Relaxed structures from a DFT study of SiCl4 adsorbed on Mo(110), with half a layer of O in threefold hollows (2×1)

They can include metastable forms and reference structures, such as a clean host or a free molecule. Learned potentials proposed many of the starting structures, and made any amorphous part.

A slab (Cl4Mo64O8Si), relaxed in r2SCAN+rVV10 with the first 32 atoms held:
77
Lattice="10.8912 0 0 -3.6304 10.2683 0 0 0 29" pbc="T T F"
Mo 0.908 1.284 5
Mo 3.63 1.284 5
Mo 6.353 1.284 5
Mo 9.076 1.284 5
Mo 0 3.851 5
Mo 2.723 3.851 5
Mo 5.446 3.851 5
Mo 8.168 3.851 5
Mo -0.908 6.418 5
Mo 1.815 6.418 5
Mo 4.538 6.418 5
Mo 7.261 6.418 5
Mo -1.815 8.985 5
Mo 0.908 8.985 5
Mo 3.63 8.985 5
Mo 6.353 8.985 5
Mo 0 0 7.223
Mo 2.723 0 7.223
Mo 5.446 0 7.223
Mo 8.168 0 7.223
Mo -0.908 2.567 7.223
Mo 1.815 2.567 7.223
Mo 4.538 2.567 7.223
Mo 7.261 2.567 7.223
Mo -1.815 5.134 7.223
Mo 0.908 5.134 7.223
Mo 3.63 5.134 7.223
Mo 6.353 5.134 7.223
Mo -2.723 7.701 7.223
Mo 0 7.701 7.223
Mo 2.723 7.701 7.223
Mo 5.446 7.701 7.223
Mo 3.612 1.298 9.429
Mo 9.057 1.299 9.429
Mo 2.703 3.866 9.43
Mo 8.149 3.865 9.428
Mo 1.796 6.432 9.431
Mo 7.243 6.432 9.432
Mo 0.889 8.998 9.43
Mo 6.336 8.999 9.432
Mo 0.901 1.291 9.484
Mo 6.348 1.291 9.484
Mo -0.006 3.859 9.484
Mo 5.44 3.858 9.483
Mo -0.915 6.427 9.486
Mo 4.534 6.425 9.484
Mo -1.823 8.992 9.489
Mo 3.627 8.992 9.485
Mo 5.336 0.081 11.631
Mo 10.78 0.084 11.629
Mo 4.43 2.647 11.63
Mo 9.874 2.652 11.627
Mo 3.518 5.211 11.631
Mo 8.966 5.214 11.632
Mo 2.608 7.778 11.632
Mo 8.057 7.777 11.644
Mo 1.834 2.539 11.697
Mo 7.281 2.536 11.698
Mo 0.924 5.105 11.701
Mo 6.37 5.1 11.693
Mo 0.02 7.67 11.698
Mo 5.459 7.67 11.693
Mo -0.884 10.24 11.694
Mo 4.553 10.238 11.695
O 1.315 0.915 12.807
O 6.752 0.913 12.815
O 0.394 3.479 12.813
O 5.843 3.479 12.812
O -0.515 6.048 12.816
O 4.935 6.042 12.808
O -1.407 8.623 12.811
O 4.026 8.611 12.809
Cl 7.121 7.468 14.95
Cl 9.667 0.322 14.977
Si 7.245 9.252 15.919
Cl -1.748 9.915 15.925
Cl 6.588 9.004 17.812

A slab (Cl4Mo64O8Si), relaxed in r2SCAN+rVV10 with the first 32 atoms held:
77
Lattice="10.8912 0 0 -3.6304 10.2683 0 0 0 29" pbc="T T F"
Mo 0.908 1.284 5
Mo 3.63 1.284 5
Mo 6.353 1.284 5
Mo 9.076 1.284 5
Mo 0 3.851 5
Mo 2.723 3.851 5
Mo 5.446 3.851 5
Mo 8.168 3.851 5
Mo -0.908 6.418 5
Mo 1.815 6.418 5
Mo 4.538 6.418 5
Mo 7.261 6.418 5
Mo -1.815 8.985 5
Mo 0.908 8.985 5
Mo 3.63 8.985 5
Mo 6.353 8.985 5
Mo 0 0 7.223
Mo 2.723 0 7.223
Mo 5.446 0 7.223
Mo 8.168 0 7.223
Mo -0.908 2.567 7.223
Mo 1.815 2.567 7.223
Mo 4.538 2.567 7.223
Mo 7.261 2.567 7.223
Mo -1.815 5.134 7.223
Mo 0.908 5.134 7.223
Mo 3.63 5.134 7.223
Mo 6.353 5.134 7.223
Mo -2.723 7.701 7.223
Mo 0 7.701 7.223
Mo 2.723 7.701 7.223
Mo 5.446 7.701 7.223
Mo 3.611 1.299 9.43
Mo 9.057 1.298 9.428
Mo 2.703 3.865 9.431
Mo 8.15 3.865 9.432
Mo 1.797 6.431 9.43
Mo 7.244 6.431 9.432
Mo 0.889 8.999 9.429
Mo 6.334 9 9.429
Mo 0.901 1.292 9.484
Mo 6.348 1.291 9.483
Mo -0.007 3.86 9.486
Mo 5.441 3.858 9.484
Mo -0.915 6.425 9.488
Mo 4.534 6.425 9.485
Mo -1.821 8.993 9.484
Mo 3.625 8.992 9.484
Mo 5.338 0.08 11.63
Mo 10.782 0.085 11.627
Mo 4.426 2.644 11.631
Mo 9.873 2.647 11.632
Mo 3.516 5.211 11.632
Mo 8.965 5.21 11.643
Mo 2.613 7.782 11.632
Mo 8.058 7.785 11.628
Mo 1.832 2.538 11.701
Mo 7.278 2.534 11.693
Mo 0.928 5.103 11.699
Mo 6.367 5.103 11.693
Mo 0.024 7.673 11.695
Mo 5.461 7.671 11.695
Mo -0.889 10.241 11.697
Mo 4.558 10.237 11.698
O 1.302 0.912 12.813
O 6.75 0.912 12.812
O 0.393 3.481 12.816
O 5.843 3.476 12.808
O 4.934 6.044 12.809
O -0.5 6.056 12.811
O -1.408 8.617 12.807
O 4.029 8.615 12.814
Cl 8.014 4.915 14.952
Cl 6.936 8.038 14.98
Si 8.142 6.699 15.921
Cl -0.849 7.358 15.925
Cl 7.486 6.452 17.814

A slab (Cl4Mo64O8Si), relaxed in r2SCAN+rVV10 with the first 32 atoms held:
77
Lattice="10.8912 0 0 -3.6304 10.2683 0 0 0 29" pbc="T T F"
Mo 0.908 1.284 5
Mo 3.63 1.284 5
Mo 6.353 1.284 5
Mo 9.076 1.284 5
Mo 0 3.851 5
Mo 2.723 3.851 5
Mo 5.446 3.851 5
Mo 8.168 3.851 5
Mo -0.908 6.418 5
Mo 1.815 6.418 5
Mo 4.538 6.418 5
Mo 7.261 6.418 5
Mo -1.815 8.985 5
Mo 0.908 8.985 5
Mo 3.63 8.985 5
Mo 6.353 8.985 5
Mo 0 0 7.223
Mo 2.723 0 7.223
Mo 5.446 0 7.223
Mo 8.168 0 7.223
Mo -0.908 2.567 7.223
Mo 1.815 2.567 7.223
Mo 4.538 2.567 7.223
Mo 7.261 2.567 7.223
Mo -1.815 5.134 7.223
Mo 0.908 5.134 7.223
Mo 3.63 5.134 7.223
Mo 6.353 5.134 7.223
Mo -2.723 7.701 7.223
Mo 0 7.701 7.223
Mo 2.723 7.701 7.223
Mo 5.446 7.701 7.223
Mo 3.611 1.298 9.43
Mo 9.057 1.295 9.429
Mo 2.703 3.864 9.431
Mo 8.15 3.866 9.43
Mo 1.796 6.432 9.431
Mo 7.243 6.431 9.432
Mo 0.889 9 9.429
Mo 6.334 8.998 9.43
Mo 0.901 1.291 9.485
Mo 6.349 1.291 9.484
Mo -0.006 3.859 9.483
Mo 5.439 3.858 9.484
Mo -0.915 6.423 9.488
Mo 4.532 6.425 9.485
Mo -1.821 8.993 9.483
Mo 3.625 8.991 9.485
Mo 5.336 0.079 11.631
Mo 10.783 0.077 11.634
Mo 4.427 2.647 11.633
Mo 9.873 2.641 11.623
Mo 3.517 5.214 11.632
Mo 8.959 5.205 11.645
Mo 2.613 7.781 11.631
Mo 8.058 7.782 11.63
Mo 1.834 2.538 11.698
Mo 7.275 2.533 11.689
Mo 0.925 5.105 11.698
Mo 6.368 5.103 11.696
Mo 0.02 7.674 11.696
Mo 5.465 7.67 11.701
Mo -0.889 10.243 11.696
Mo 4.557 10.236 11.698
O 1.302 0.914 12.812
O 6.751 0.913 12.81
O 0.393 3.477 12.806
O 5.846 3.48 12.811
O 4.932 6.046 12.812
O -0.507 6.059 12.81
O -1.417 8.623 12.805
O 4.026 8.614 12.812
Cl 8.543 4.117 14.909
Cl 0.721 5.128 15.736
Cl -1.818 7.269 15.722
Si -1.251 5.37 16.091
Cl -1.639 4.896 18.017

A slab (Cl4Mo64O8Si), relaxed in r2SCAN+rVV10 with the first 32 atoms held:
77
Lattice="10.8912 0 0 -3.6304 10.2683 0 0 0 29" pbc="T T F"
Mo 0.908 1.284 5
Mo 3.63 1.284 5
Mo 6.353 1.284 5
Mo 9.076 1.284 5
Mo 0 3.851 5
Mo 2.723 3.851 5
Mo 5.446 3.851 5
Mo 8.168 3.851 5
Mo -0.908 6.418 5
Mo 1.815 6.418 5
Mo 4.538 6.418 5
Mo 7.261 6.418 5
Mo -1.815 8.985 5
Mo 0.908 8.985 5
Mo 3.63 8.985 5
Mo 6.353 8.985 5
Mo 0 0 7.223
Mo 2.723 0 7.223
Mo 5.446 0 7.223
Mo 8.168 0 7.223
Mo -0.908 2.567 7.223
Mo 1.815 2.567 7.223
Mo 4.538 2.567 7.223
Mo 7.261 2.567 7.223
Mo -1.815 5.134 7.223
Mo 0.908 5.134 7.223
Mo 3.63 5.134 7.223
Mo 6.353 5.134 7.223
Mo -2.723 7.701 7.223
Mo 0 7.701 7.223
Mo 2.723 7.701 7.223
Mo 5.446 7.701 7.223
Mo 9.063 1.298 9.421
Mo 2.707 3.862 9.424
Mo 8.149 3.87 9.427
Mo 1.801 6.441 9.438
Mo 7.249 6.435 9.426
Mo 6.333 8.996 9.397
Mo 0.911 1.287 9.473
Mo 3.629 1.297 9.463
Mo 6.338 1.296 9.508
Mo -0.007 3.863 9.478
Mo 5.446 3.866 9.479
Mo -0.908 6.43 9.487
Mo 4.535 6.423 9.479
Mo -1.823 8.98 9.467
Mo 0.878 9.005 9.452
Mo 3.621 8.998 9.482
Mo 10.802 0.07 11.602
Mo 9.854 2.659 11.621
Mo 3.531 5.166 11.633
Mo 8.97 5.206 11.626
Mo 2.6 7.831 11.641
Mo 8.029 7.819 11.576
Mo 2.711 -0.001 11.748
Mo 5.393 0.006 11.708
Mo 7.282 2.526 11.683
Mo 1.779 2.566 11.667
Mo 4.386 2.673 11.68
Mo 0.928 5.125 11.693
Mo 6.372 5.084 11.683
Mo 0.006 7.683 11.707
Mo 5.483 7.652 11.683
Mo 4.586 10.23 11.665
O 6.883 0.901 12.823
O 1.248 0.955 12.803
O 0.385 3.51 12.799
O 5.904 3.497 12.824
O -0.513 6.045 12.807
O 4.919 6.03 12.796
O 4.075 8.591 12.802
O -1.393 8.537 13.136
Cl 4.141 0.932 13.637
Si -1.462 8.272 14.755
Cl 8.182 6.711 15.11
Cl 0.402 7.888 15.44
Cl -2.216 9.89 15.694

A slab (Cl4Mo64O8Si), relaxed in r2SCAN+rVV10 with the first 32 atoms held:
77
Lattice="10.8912 0 0 -3.6304 10.2683 0 0 0 29" pbc="T T F"
Mo 0.908 1.284 5
Mo 3.63 1.284 5
Mo 6.353 1.284 5
Mo 9.076 1.284 5
Mo 0 3.851 5
Mo 2.723 3.851 5
Mo 5.446 3.851 5
Mo 8.168 3.851 5
Mo -0.908 6.418 5
Mo 1.815 6.418 5
Mo 4.538 6.418 5
Mo 7.261 6.418 5
Mo -1.815 8.985 5
Mo 0.908 8.985 5
Mo 3.63 8.985 5
Mo 6.353 8.985 5
Mo 0 0 7.223
Mo 2.723 0 7.223
Mo 5.446 0 7.223
Mo 8.168 0 7.223
Mo -0.908 2.567 7.223
Mo 1.815 2.567 7.223
Mo 4.538 2.567 7.223
Mo 7.261 2.567 7.223
Mo -1.815 5.134 7.223
Mo 0.908 5.134 7.223
Mo 3.63 5.134 7.223
Mo 6.353 5.134 7.223
Mo -2.723 7.701 7.223
Mo 0 7.701 7.223
Mo 2.723 7.701 7.223
Mo 5.446 7.701 7.223
Mo 3.607 1.3 9.448
Mo 9.057 1.293 9.405
Mo 8.145 3.868 9.419
Mo 1.803 6.431 9.426
Mo 7.242 6.437 9.425
Mo 0.898 9.001 9.437
Mo 6.337 9 9.416
Mo 0.896 1.279 9.458
Mo 6.338 1.294 9.483
Mo -0.001 3.856 9.471
Mo 2.719 3.863 9.473
Mo 5.426 3.87 9.513
Mo -0.915 6.427 9.476
Mo 4.537 6.426 9.502
Mo -1.822 8.992 9.484
Mo 3.624 8.988 9.474
Mo 5.334 0.109 11.64
Mo 10.792 0.118 11.6
Mo 9.872 2.643 11.602
Mo 8.932 5.235 11.622
Mo 2.627 7.726 11.633
Mo 5.46 7.691 11.647
Mo 8.063 7.793 11.637
Mo 1.789 2.548 11.716
Mo 7.293 2.537 11.664
Mo 4.479 2.569 11.704
Mo 0.874 5.125 11.672
Mo 6.389 5.112 11.694
Mo 3.421 5.205 11.705
Mo 0.021 7.685 11.691
Mo -0.901 10.245 11.699
Mo 4.562 10.229 11.673
O 1.3 0.879 12.832
O 6.798 0.91 12.801
O 0.325 3.502 12.795
O 5.965 3.481 12.813
O -0.53 6.06 12.803
O -1.417 8.616 12.812
O 4.044 8.611 12.793
O 5.107 6.072 13.128
Cl 3.215 3.464 13.647
Si 5.17 6.351 14.742
Cl 6.406 7.936 15.054
Cl 3.303 6.752 15.407
Cl 5.922 4.766 15.732

A slab (Cl4Mo64O8Si), relaxed in rev-vdW-DF2 with the first 32 atoms held:
77
Lattice="10.9054 0 0 -3.6351 10.2817 0 0 0 29.0377" pbc="T T F"
Mo 0.909 1.286 5.007
Mo 3.635 1.286 5.007
Mo 6.361 1.286 5.007
Mo 9.088 1.286 5.007
Mo 0 3.856 5.007
Mo 2.727 3.856 5.007
Mo 5.453 3.856 5.007
Mo 8.179 3.856 5.007
Mo -0.909 6.426 5.007
Mo 1.817 6.426 5.007
Mo 4.544 6.426 5.007
Mo 7.27 6.426 5.007
Mo -1.817 8.997 5.007
Mo 0.909 8.997 5.007
Mo 3.635 8.997 5.007
Mo 6.361 8.997 5.007
Mo 0 0 7.232
Mo 2.727 0 7.232
Mo 5.453 0 7.232
Mo 8.179 0 7.232
Mo -0.909 2.57 7.232
Mo 1.817 2.57 7.232
Mo 4.544 2.57 7.232
Mo 7.27 2.57 7.232
Mo -1.817 5.141 7.232
Mo 0.909 5.141 7.232
Mo 3.635 5.141 7.232
Mo 6.361 5.141 7.232
Mo -2.727 7.711 7.232
Mo 0 7.711 7.232
Mo 2.727 7.711 7.232
Mo 5.453 7.711 7.232
Mo 3.615 1.301 9.44
Mo 9.067 1.301 9.44
Mo 2.705 3.872 9.441
Mo 8.158 3.871 9.44
Mo 1.797 6.441 9.442
Mo 7.251 6.442 9.442
Mo 0.889 9.011 9.441
Mo 6.343 9.011 9.443
Mo 0.901 1.294 9.496
Mo 6.355 1.293 9.496
Mo -0.007 3.865 9.496
Mo 5.446 3.864 9.496
Mo -0.917 6.435 9.498
Mo 4.538 6.434 9.496
Mo -1.826 9.004 9.5
Mo 3.629 9.004 9.497
Mo 5.34 0.088 11.647
Mo 10.791 0.09 11.645
Mo 4.432 2.657 11.646
Mo 9.884 2.661 11.644
Mo 3.52 5.226 11.646
Mo 8.974 5.228 11.647
Mo 2.609 7.796 11.647
Mo 7.282 2.547 11.709
Mo 1.828 2.55 11.707
Mo 0.917 5.119 11.71
Mo 6.371 5.116 11.704
Mo 0.011 7.688 11.708
Mo 5.458 7.688 11.703
Mo 8.064 7.794 11.656
Mo -0.894 10.261 11.704
Mo 4.551 10.258 11.705
O 1.319 0.922 12.831
O 6.763 0.919 12.838
O 0.399 3.489 12.837
O 5.854 3.489 12.836
O -0.512 6.061 12.839
O 4.944 6.056 12.832
O -1.408 8.639 12.833
O 4.034 8.628 12.833
Cl 7.142 7.452 15.046
Cl 9.691 0.313 15.086
Si 7.275 9.246 16.023
Cl -1.716 9.91 16.01
Cl 6.635 8.997 17.936

A slab (Cl4Mo64O8Si), relaxed in vdW-DF2 with the first 32 atoms held:
77
Lattice="11.1831 0 0 -3.7277 10.5435 0 0 0 29.7772" pbc="T T F"
Mo 0.932 1.318 5.134
Mo 3.727 1.318 5.134
Mo 6.523 1.318 5.134
Mo 9.319 1.318 5.134
Mo 0 3.954 5.134
Mo 2.796 3.954 5.134
Mo 5.592 3.954 5.134
Mo 8.387 3.954 5.134
Mo -0.932 6.59 5.134
Mo 1.864 6.59 5.134
Mo 4.66 6.59 5.134
Mo 7.456 6.59 5.134
Mo -1.864 9.226 5.134
Mo 0.932 9.226 5.134
Mo 3.727 9.226 5.134
Mo 6.523 9.226 5.134
Mo 0 0 7.417
Mo 2.796 0 7.417
Mo 5.592 0 7.417
Mo 8.387 0 7.417
Mo -0.932 2.636 7.417
Mo 1.864 2.636 7.417
Mo 4.66 2.636 7.417
Mo 7.456 2.636 7.417
Mo -1.864 5.272 7.417
Mo 0.932 5.272 7.417
Mo 3.727 5.272 7.417
Mo 6.523 5.272 7.417
Mo -2.796 7.907 7.417
Mo 0 7.907 7.417
Mo 2.796 7.907 7.417
Mo 5.592 7.907 7.417
Mo 0.928 1.326 9.738
Mo 3.707 1.334 9.682
Mo 6.52 1.326 9.74
Mo 9.297 1.336 9.681
Mo -0.003 3.962 9.74
Mo 2.775 3.971 9.684
Mo 5.588 3.962 9.74
Mo 8.366 3.97 9.682
Mo -0.935 6.598 9.741
Mo 1.843 6.606 9.684
Mo 4.657 6.598 9.74
Mo 7.435 6.606 9.682
Mo -1.868 9.233 9.741
Mo 0.912 9.241 9.683
Mo 3.725 9.234 9.74
Mo 6.503 9.242 9.682
Mo 5.46 0.087 11.947
Mo 11.051 0.09 11.938
Mo 4.529 2.721 11.946
Mo 10.121 2.725 11.944
Mo 3.595 5.357 11.947
Mo 9.188 5.358 11.946
Mo 2.663 7.992 11.947
Mo 8.256 7.991 11.946
Mo 1.896 2.599 12.013
Mo 7.488 2.598 12.013
Mo 0.963 5.234 12.016
Mo 6.555 5.232 12.01
Mo 0.033 7.87 12.015
Mo 5.62 7.869 12.008
Mo -0.898 10.506 12.011
Mo 4.689 10.505 12.009
O 1.344 0.928 13.129
O 6.934 0.929 13.135
O 0.407 3.563 13.134
O 6 3.564 13.133
O -0.526 6.201 13.136
O 5.071 6.199 13.131
O -1.454 8.839 13.13
O 4.138 8.835 13.13
Cl 7.296 7.677 15.624
Cl 9.957 0.318 15.651
Cl -1.733 10.166 16.366
Si 7.515 9.515 16.545
Cl 7.017 9.33 18.529

A slab (Cl4Mo64O8Si), relaxed in rev-vdW-DF2 with the first 32 atoms held:
77
Lattice="10.9054 0 0 -3.6351 10.2817 0 0 0 29.0377" pbc="T T F"
Mo 0.909 1.286 5.007
Mo 3.635 1.286 5.007
Mo 6.361 1.286 5.007
Mo 9.088 1.286 5.007
Mo 0 3.856 5.007
Mo 2.727 3.856 5.007
Mo 5.453 3.856 5.007
Mo 8.179 3.856 5.007
Mo -0.909 6.426 5.007
Mo 1.817 6.426 5.007
Mo 4.544 6.426 5.007
Mo 7.27 6.426 5.007
Mo -1.817 8.997 5.007
Mo 0.909 8.997 5.007
Mo 3.635 8.997 5.007
Mo 6.361 8.997 5.007
Mo 0 0 7.232
Mo 2.727 0 7.232
Mo 5.453 0 7.232
Mo 8.179 0 7.232
Mo -0.909 2.57 7.232
Mo 1.817 2.57 7.232
Mo 4.544 2.57 7.232
Mo 7.27 2.57 7.232
Mo -1.817 5.141 7.232
Mo 0.909 5.141 7.232
Mo 3.635 5.141 7.232
Mo 6.361 5.141 7.232
Mo -2.727 7.711 7.232
Mo 0 7.711 7.232
Mo 2.727 7.711 7.232
Mo 5.453 7.711 7.232
Mo 9.072 1.301 9.431
Mo 2.709 3.869 9.435
Mo 8.157 3.876 9.437
Mo 7.256 6.445 9.436
Mo 1.801 6.451 9.45
Mo 6.34 9.008 9.408
Mo 0.911 1.287 9.483
Mo 3.632 1.3 9.475
Mo 6.344 1.299 9.519
Mo -0.009 3.867 9.491
Mo 5.45 3.871 9.49
Mo -0.911 6.439 9.499
Mo 4.538 6.432 9.492
Mo -1.825 8.994 9.478
Mo 0.877 9.017 9.462
Mo 3.623 9.01 9.494
Mo 10.81 0.076 11.615
Mo 9.862 2.669 11.637
Mo 3.528 5.184 11.648
Mo 8.973 5.219 11.638
Mo 8.037 7.832 11.596
Mo 5.398 0.016 11.715
Mo 7.281 2.537 11.693
Mo 1.773 2.575 11.676
Mo 4.389 2.686 11.699
Mo 0.917 5.139 11.702
Mo 6.367 5.097 11.693
Mo -0.002 7.699 11.719
Mo 5.483 7.669 11.693
Mo 2.601 7.845 11.659
Mo 4.584 10.25 11.675
Mo 2.703 0.004 11.754
O 6.892 0.907 12.845
O 1.25 0.958 12.825
O 0.388 3.518 12.823
O 4.929 6.044 12.821
O -0.514 6.057 12.83
O 4.083 8.607 12.827
O 5.913 3.508 12.851
O -1.396 8.553 13.156
Cl 4.145 0.94 13.645
Si -1.465 8.285 14.792
Cl 8.183 6.715 15.144
Cl 0.411 7.903 15.484
Cl -2.226 9.914 15.732

A slab (Cl4Mo64O8Si), relaxed in vdW-DF2 with the first 32 atoms held:
77
Lattice="11.1831 0 0 -3.7277 10.5435 0 0 0 29.7772" pbc="T T F"
Mo 0.932 1.318 5.134
Mo 3.727 1.318 5.134
Mo 6.523 1.318 5.134
Mo 9.319 1.318 5.134
Mo 0 3.954 5.134
Mo 2.796 3.954 5.134
Mo 5.592 3.954 5.134
Mo 8.387 3.954 5.134
Mo -0.932 6.59 5.134
Mo 1.864 6.59 5.134
Mo 4.66 6.59 5.134
Mo 7.456 6.59 5.134
Mo -1.864 9.226 5.134
Mo 0.932 9.226 5.134
Mo 3.727 9.226 5.134
Mo 6.523 9.226 5.134
Mo 0 0 7.417
Mo 2.796 0 7.417
Mo 5.592 0 7.417
Mo 8.387 0 7.417
Mo -0.932 2.636 7.417
Mo 1.864 2.636 7.417
Mo 4.66 2.636 7.417
Mo 7.456 2.636 7.417
Mo -1.864 5.272 7.417
Mo 0.932 5.272 7.417
Mo 3.727 5.272 7.417
Mo 6.523 5.272 7.417
Mo -2.796 7.907 7.417
Mo 0 7.907 7.417
Mo 2.796 7.907 7.417
Mo 5.592 7.907 7.417
Mo 6.501 9.237 9.645
Mo 0.937 1.319 9.724
Mo 3.73 1.331 9.724
Mo 9.308 1.334 9.674
Mo -0.003 3.966 9.731
Mo 2.777 3.965 9.67
Mo 5.592 3.969 9.736
Mo 8.365 3.975 9.675
Mo -0.93 6.603 9.743
Mo 1.851 6.617 9.698
Mo 4.658 6.593 9.734
Mo 7.444 6.61 9.678
Mo -1.865 9.223 9.727
Mo 0.898 9.247 9.703
Mo 3.718 9.243 9.736
Mo 6.511 1.33 9.764
Mo 11.08 0.06 11.911
Mo 10.096 2.74 11.931
Mo 9.195 5.339 11.936
Mo 8.222 8.033 11.894
Mo 1.837 2.625 11.974
Mo 7.49 2.587 11.995
Mo 4.478 2.775 11.997
Mo 6.561 5.217 11.999
Mo 0.965 5.254 12.003
Mo 3.618 5.29 11.952
Mo 5.64 7.849 11.993
Mo 0.004 7.881 12.029
Mo 2.643 8.069 11.957
Mo 1.793 10.533 12.031
Mo 4.725 10.499 11.974
Mo -0.935 10.525 12.053
O 7.071 0.918 13.136
O 1.284 0.963 13.111
O 0.403 3.591 13.116
O 6.075 3.588 13.145
O -0.527 6.189 13.125
O 5.042 6.183 13.113
O 4.194 8.811 13.123
O -1.451 8.729 13.524
Cl 4.27 0.952 14.05
Si -1.524 8.499 15.169
Cl 8.42 6.893 15.579
Cl 0.369 8.146 15.901
Cl -2.325 10.15 16.091
